Relaxed surfaces of Ti13W2O32 (C2)

Miller indices refer to the conventional cell with roughly a = 5.3 Å, b = 5.3 Å, c = 37.8 Å, beta = 90.2°. A slab's termination, or an adsorbate's site, needn't be the most stable one. Unless it was free, the lattice is the bulk crystal's, which may come from another functional.

A (001) slab (32 O, 13 Ti and 2 W atoms), relaxed in r2SCAN+rVV10:
47
Lattice="3.7765 0 0 0.0006 3.7765 0 0 0 51.923" pbc="T T F"
O 1.951 3.763 7.361
W 2.04 3.764 9.046
O 0.065 3.77 9.278
O 1.908 1.88 9.562
O 1.899 0.004 11.295
Ti 1.872 1.814 11.703
O 3.772 1.905 12.078
O 1.882 1.856 13.652
Ti 3.77 1.896 14.048
O 3.771 3.769 14.452
O 3.772 1.883 16.033
Ti 3.772 3.771 16.433
O 1.884 3.771 16.833
O 3.772 3.775 18.416
Ti 1.884 3.775 18.816
O 1.883 1.887 19.215
O 1.885 3.775 20.798
Ti 1.885 1.886 21.198
O 3.773 1.887 21.597
O 1.885 1.889 23.18
Ti 3.773 1.89 23.58
O 3.773 0.001 23.979
O 3.776 1.889 25.562
Ti 3.776 0.001 25.961
O 1.887 0.001 26.361
O 3.775 0.003 27.944
Ti 1.887 0.004 28.343
O 1.887 1.892 28.743
O 1.89 0.004 30.326
Ti 1.89 1.892 30.725
O 0.002 1.892 31.125
O 1.89 1.893 32.708
Ti 0.002 1.894 33.107
O 0.002 0.005 33.507
O 0.006 1.893 35.09
Ti 0.005 0.005 35.49
O 1.893 0.005 35.89
O 0.007 0.006 37.471
Ti 1.881 0.007 37.875
O 1.921 1.895 38.271
O 1.872 0.004 39.845
Ti 1.963 1.905 40.22
O 3.773 1.877 40.628
O 1.897 1.868 42.361
O 0.007 3.712 42.645
W 0.013 1.737 42.877
O 0.014 1.826 44.562

A (001) slab (64 O, 26 Ti and 4 W atoms), relaxed in r2SCAN+rVV10 with the first 50 atoms held:
94
Lattice="3.7765 0 0 0.0006 3.7765 0 0 0 89.6931" pbc="T T F"
O 3.776 1.889 25.562
Ti 3.776 0.001 25.961
O 1.887 0.001 26.361
O 3.776 0.001 27.944
Ti 1.887 0.001 28.343
O 1.888 1.889 28.742
O 1.887 0.001 30.326
Ti 1.888 1.889 30.725
O 3.776 1.889 31.124
O 1.888 1.889 32.707
Ti 3.776 1.889 33.106
O 3.775 0.001 33.505
O 3.776 1.889 35.089
Ti 3.776 0.001 35.488
O 1.888 0.001 35.888
O 0.001 0.001 37.47
Ti 1.877 0.002 37.873
O 1.91 1.89 38.27
O 1.869 3.776 39.843
Ti 1.946 1.902 40.22
O 3.767 1.871 40.627
O 1.889 1.861 42.352
O 0.002 3.702 42.633
W 0.003 1.719 42.865
O 0 1.817 44.553
O 1.887 3.704 45.14
W 1.985 3.701 46.829
O 0.002 3.703 47.06
O 1.843 1.815 47.341
O 1.834 3.714 49.066
Ti 1.802 1.758 49.473
O 3.705 1.835 49.85
O 1.814 1.794 51.424
Ti 3.702 1.826 51.82
O 3.703 3.703 52.223
O 3.703 1.816 53.805
Ti 3.703 3.705 54.205
O 1.815 3.704 54.604
O 3.703 3.705 56.188
Ti 1.815 3.705 56.587
O 1.815 1.816 56.986
O 1.815 3.705 58.569
Ti 1.815 1.816 58.968
O 3.703 1.816 59.368
O 1.815 1.816 60.951
Ti 3.703 1.816 61.35
O 3.703 3.705 61.749
O 3.703 1.816 63.332
Ti 3.703 3.705 63.732
O 1.815 3.705 64.131
O 1.951 3.763 7.361
W 2.04 3.764 9.046
O 0.065 3.77 9.278
O 1.908 1.88 9.562
O 1.899 0.004 11.295
Ti 1.872 1.814 11.703
O 3.772 1.905 12.078
O 1.882 1.856 13.652
Ti 3.77 1.896 14.048
O 3.771 3.769 14.452
O 3.772 1.883 16.033
Ti 3.772 3.771 16.433
O 1.884 3.771 16.833
O 3.772 3.775 18.416
Ti 1.884 3.775 18.816
O 1.883 1.887 19.215
O 1.885 3.775 20.798
Ti 1.885 1.886 21.198
O 3.773 1.887 21.597
O 1.885 1.889 23.18
Ti 3.773 1.89 23.58
O 3.773 0.001 23.979
O 3.703 3.707 65.714
Ti 1.815 3.707 66.114
O 1.815 1.819 66.513
O 1.818 3.707 68.096
Ti 1.818 1.819 68.496
O 3.706 1.819 68.895
O 1.817 1.821 70.478
Ti 3.705 1.821 70.877
O 3.706 3.709 71.277
O 3.709 1.821 72.86
Ti 3.709 3.709 73.26
O 1.821 3.709 73.66
O 3.712 3.71 75.241
Ti 1.809 3.71 75.645
O 1.848 1.822 76.041
O 1.8 3.708 77.615
Ti 1.89 1.832 77.99
O 3.7 1.804 78.398
O 1.824 1.796 80.132
O 3.711 3.639 80.415
W 3.717 1.664 80.647
O 3.718 1.753 82.332
